Relaxed crystal structures

HgCdTe2 (P-4m2), relaxed in PBEsol:
{"group": "P-4m2", "cell": {"a": 4.598, "c": 6.492}, "sites": [["Hg", "1a", 0, 0, 0], ["Cd", "1c", 0.5, 0.5, 0.5], ["Te", "2g", 0, 0.5, 0.2511]]}
